Relaxed structures: Fm-3m NaCl(110) on I-42d ZnCN2(110)

3 cells of NaCl(110) on 2 of ZnCN2(110), with [001] along [001]; the film is strained by +4.4% and −1.8% in the plane and −1.6% along its normal. The learned potential PET-MAD placed the film on the substrate, for up to three pairs of terminations. DFT then relaxed up to 6 Å on each side of the interface, with the rest of the substrate held and the rest of the film rigid, and the same atoms of each slab alone.

The interface (24 C, 30 Cl, 48 N, 30 Na and 24 Zn atoms), relaxed in r2SCAN+rVV10:
156
Lattice="5.4492 0 0 0 12.2934 0 0 0 50.4" pbc="T T F"
N 3.701 1.43 7.112
N 0.976 7.576 7.112
C 4.797 1.826 7.34
C 2.072 7.973 7.34
N 0.507 2.255 7.548
N 3.232 8.402 7.548
Zn 0.602 4.112 7.928
N 4.515 5.273 7.863
Zn 3.327 10.259 7.928
N 1.791 11.42 7.863
Zn 2.042 1.153 7.987
Zn 4.766 7.299 7.987
C 3.394 4.938 8.217
C 0.67 11.084 8.217
N 2.289 4.678 8.654
N 5.013 10.825 8.654
N 2.243 1.418 10.042
N 4.968 7.565 10.042
C 3.361 1.137 10.437
C 0.636 7.284 10.437
Zn 2.045 4.971 10.637
Zn 4.769 11.118 10.637
N 4.482 0.795 10.791
N 1.757 6.941 10.791
N 0.428 3.847 10.886
N 3.153 9.993 10.886
Zn 0.665 1.841 11.13
Zn 3.389 7.987 11.13
C 4.77 4.223 11.247
C 2.046 10.37 11.247
N 3.667 4.548 11.649
N 0.943 10.694 11.649
N 0.929 1.615 13.117
N 3.653 7.761 13.117
C 2.043 1.948 13.503
C 4.768 8.095 13.503
Zn 3.406 4.331 13.635
Zn 0.681 10.477 13.635
N 3.158 2.333 13.836
N 0.433 8.48 13.836
N 1.796 5.407 13.992
N 4.52 11.553 13.992
Zn 4.768 1.258 14.193
Zn 2.043 7.404 14.193
C 0.681 5.022 14.326
C 3.406 11.168 14.326
N 5.016 4.688 14.711
N 2.291 10.835 14.711
N 5.016 1.459 16.191
N 2.291 7.606 16.191
C 0.681 1.125 16.576
C 3.406 7.272 16.576
Zn 4.768 4.889 16.708
Zn 2.043 11.036 16.708
N 1.796 0.74 16.91
N 4.52 6.887 16.91
N 3.158 3.813 17.065
N 0.433 9.96 17.065
Zn 3.406 1.816 17.267
Zn 0.681 7.963 17.267
C 2.043 4.198 17.399
C 4.768 10.345 17.399
N 0.929 4.532 17.784
N 3.653 10.679 17.784
N 0.935 7.724 19.245
N 3.706 1.62 19.251
C 2.048 8.056 19.631
C 4.796 1.949 19.689
Zn 0.631 4.354 19.774
Zn 3.381 10.435 19.796
N 3.16 8.438 19.966
N 0.441 2.333 20.099
N 4.443 5.389 20.08
N 1.766 11.525 20.071
Zn 2.073 1.184 20.256
Zn 4.778 7.371 20.318
C 3.318 5.064 20.437
C 0.647 11.162 20.428
N 4.989 10.852 20.829
N 2.196 4.806 20.854
N 2.407 1.425 22.248
N 5.078 7.653 22.282
C 3.526 1.152 22.646
C 0.697 7.324 22.767
Zn 0.71 1.979 22.929
Zn 2.15 4.961 22.905
Zn 4.741 11.018 22.902
N 4.653 0.792 22.961
N 3.142 9.923 23.08
N 1.76 6.95 23.263
N 3.983 4.87 23.37
Zn 3.465 8.008 23.37
C 2.019 10.304 23.442
C 5.027 4.331 23.458
N 0.724 3.79 23.579
N 0.926 10.626 23.84
Cl 3.922 7.561 25.659
Na 1.179 7.461 25.842
Na 0.928 3.303 26.045
Cl 3.706 11.542 26.005
Cl 3.635 3.186 26.066
Na 0.972 11.486 26.052
Cl 1.019 5.45 27.719
Na 3.744 5.29 27.756
Cl 1.055 9.384 27.811
Na 3.779 9.516 27.782
Cl 0.972 1.246 27.89
Na 3.698 1.213 27.853
Cl 3.748 7.383 29.691
Na 1.017 3.306 29.775
Cl 3.74 3.327 29.801
Na 1.022 7.394 29.772
Na 1.02 11.483 29.786
Cl 3.744 11.47 29.811
Cl 1.02 1.247 31.71
Na 3.744 1.247 31.71
Cl 1.02 5.345 31.71
Na 3.744 5.345 31.71
Cl 1.02 9.443 31.71
Na 3.744 9.443 31.71
Na 1.02 3.296 33.641
Cl 3.744 3.296 33.641
Na 1.02 7.394 33.641
Cl 3.744 7.394 33.641
Na 1.02 11.492 33.641
Cl 3.744 11.492 33.641
Cl 1.02 1.247 35.572
Na 3.744 1.247 35.572
Cl 1.02 5.345 35.572
Na 3.744 5.345 35.572
Cl 1.02 9.443 35.572
Na 3.744 9.443 35.572
Na 1.02 3.296 37.503
Cl 3.744 3.296 37.503
Na 1.02 7.394 37.503
Cl 3.744 7.394 37.503
Na 1.02 11.492 37.503
Cl 3.744 11.492 37.503
Cl 1.02 1.247 39.448
Na 3.744 1.248 39.396
Cl 1.02 5.345 39.448
Na 3.744 5.346 39.396
Cl 1.02 9.443 39.448
Na 3.744 9.443 39.396
Cl 3.744 3.297 41.341
Cl 3.744 7.395 41.341
Cl 3.744 11.492 41.341
Na 1.02 3.298 41.455
Na 1.02 7.396 41.455
Na 1.02 11.494 41.455
Na 3.742 1.246 43.1
Na 3.742 5.344 43.1
Na 3.742 9.442 43.1
Cl 1.02 1.247 43.315
Cl 1.02 5.345 43.315
Cl 1.02 9.443 43.315

The strained slab of Fm-3m NaCl(110) alone (30 Cl and 30 Na atoms), relaxed in r2SCAN+rVV10:
60
Lattice="5.4492 0 0 0 12.2934 0 0 0 30.72" pbc="T T F"
Cl 3.745 3.292 6.651
Cl 3.745 7.389 6.651
Cl 3.745 11.487 6.651
Na 1.017 3.292 6.863
Na 1.017 7.39 6.863
Na 1.017 11.488 6.863
Na 3.746 1.244 8.511
Na 3.746 5.342 8.511
Na 3.746 9.44 8.511
Cl 1.02 1.245 8.625
Cl 1.02 5.343 8.625
Cl 1.02 9.441 8.625
Cl 3.746 3.293 10.52
Cl 3.746 7.391 10.52
Cl 3.746 11.489 10.52
Na 1.022 3.294 10.567
Na 1.022 7.392 10.567
Na 1.022 11.49 10.567
Cl 1.023 1.245 12.464
Na 3.747 1.245 12.464
Cl 1.023 5.343 12.464
Na 3.747 5.343 12.464
Cl 1.023 9.44 12.464
Na 3.747 9.44 12.464
Na 1.023 3.294 14.395
Cl 3.747 3.294 14.395
Na 1.023 7.392 14.395
Cl 3.747 7.392 14.395
Na 1.023 11.489 14.395
Cl 3.747 11.489 14.395
Cl 1.023 1.245 16.325
Na 3.747 1.245 16.325
Cl 1.023 5.343 16.325
Na 3.747 5.343 16.325
Cl 1.023 9.44 16.325
Na 3.747 9.44 16.325
Na 1.023 3.294 18.256
Cl 3.747 3.294 18.256
Na 1.023 7.392 18.256
Cl 3.747 7.392 18.256
Na 1.023 11.489 18.256
Cl 3.747 11.489 18.256
Na 3.747 1.245 20.149
Na 3.747 5.343 20.149
Na 3.747 9.441 20.149
Cl 1.023 1.245 20.202
Cl 1.023 5.342 20.202
Cl 1.023 9.44 20.202
Cl 3.747 3.294 22.094
Cl 3.747 7.392 22.094
Cl 3.747 11.49 22.094
Na 1.023 3.296 22.208
Na 1.023 7.393 22.208
Na 1.023 11.491 22.208
Na 3.744 1.244 23.854
Na 3.744 5.341 23.854
Na 3.744 9.439 23.854
Cl 1.023 1.245 24.069
Cl 1.023 5.343 24.069
Cl 1.023 9.44 24.069
